Relaxed point defects in TlCuHf2Se5 (Cmcm)

Each is one defect in a periodic cell, named by the atoms that it adds and removes. Nearby atoms may have rearranged, and its site needn't be the most stable one. Unless it was free, the lattice is the bulk crystal's, which may come from another functional.

One Hf vacancy (Cu10Hf19Se50Tl10), relaxed in r2SCAN+rVV10:
89
Lattice="-9.4752 -7.2166 0 18.9503 0 0 0 0 16.1405" pbc="T T T"
Se -1.899 -4.837 1.049
Se 1.902 -4.837 1.049
Se -5.694 -4.842 1.062
Se 5.696 -4.841 1.06
Se 9.476 -4.84 1.071
Hf -3.807 -2.994 1.564
Hf 0.001 -2.998 1.552
Hf 3.808 -2.993 1.563
Hf 7.607 -3.016 1.559
Hf 11.346 -3.017 1.56
Se 1.898 -1.167 1.968
Se 5.697 -1.169 1.99
Se 9.476 -1.165 1.988
Se 13.255 -1.17 1.991
Se 17.053 -1.168 1.969
Tl 9.475 -6.668 3.894
Tl -5.715 -6.572 3.944
Tl 5.716 -6.573 3.943
Tl -1.894 -6.575 3.961
Tl 1.895 -6.575 3.961
Se 0.001 -3.965 4.046
Cu -1.893 -2.408 4.044
Cu 1.894 -2.409 4.042
Se -3.795 -3.959 4.054
Se 3.796 -3.958 4.053
Se 7.6 -3.946 4.129
Se 11.352 -3.947 4.13
Cu 5.688 -2.396 4.057
Cu 9.477 -2.387 4.083
Cu 13.264 -2.396 4.058
Se 1.903 -1.155 6.104
Se 17.049 -1.155 6.106
Se 5.606 -1.074 6.099
Se 9.476 -1.115 6.128
Se 13.346 -1.074 6.1
Hf 0.001 -2.971 6.507
Hf 7.431 -2.768 6.46
Hf 11.521 -2.768 6.461
Hf -3.731 -3.037 6.554
Hf 3.732 -3.037 6.554
Se -5.765 -4.782 7.028
Se 5.767 -4.781 7.026
Se -1.883 -4.849 7.054
Se 1.885 -4.848 7.053
Se 9.481 -3.93 8.778
Se 0.001 -2.385 9.105
Se 3.826 -2.422 9.116
Se 7.611 -2.38 9.082
Se 11.346 -2.377 9.083
Se 15.127 -2.422 9.116
Hf -5.689 -4.39 9.694
Hf 5.691 -4.39 9.692
Hf -1.885 -4.219 9.684
Hf 1.887 -4.219 9.683
Se -7.527 -6.087 10.034
Se 7.527 -6.091 10.03
Se -3.718 -6.104 10.063
Se 0.002 -6.051 10.072
Se 3.72 -6.103 10.061
Tl 3.767 -0.564 12.017
Tl 15.187 -0.562 12.014
Tl 0 -0.459 11.966
Cu 7.537 -4.867 12.122
Cu 11.416 -4.866 12.126
Cu -3.756 -4.821 12.119
Cu 0.001 -4.792 12.126
Cu 3.757 -4.82 12.117
Se 9.476 -3.35 12.106
Se 5.673 -3.28 12.101
Se 13.281 -3.279 12.102
Se -1.891 -3.23 12.126
Se 1.893 -3.229 12.125
Tl 7.644 -0.72 12.236
Tl 11.311 -0.72 12.24
Se -7.568 -6.095 14.22
Se -3.778 -6.072 14.183
Se 3.78 -6.071 14.182
Se 7.57 -6.094 14.219
Se 0.001 -6.05 14.189
Hf 9.476 -4.242 14.463
Hf 5.698 -4.268 14.559
Hf 13.256 -4.269 14.56
Hf -1.903 -4.229 14.583
Hf 1.905 -4.228 14.582
Se 0.001 -2.388 15.118
Se 3.805 -2.399 15.12
Se 7.572 -2.405 15.136
Se 11.381 -2.406 15.137
Se 15.147 -2.4 15.121
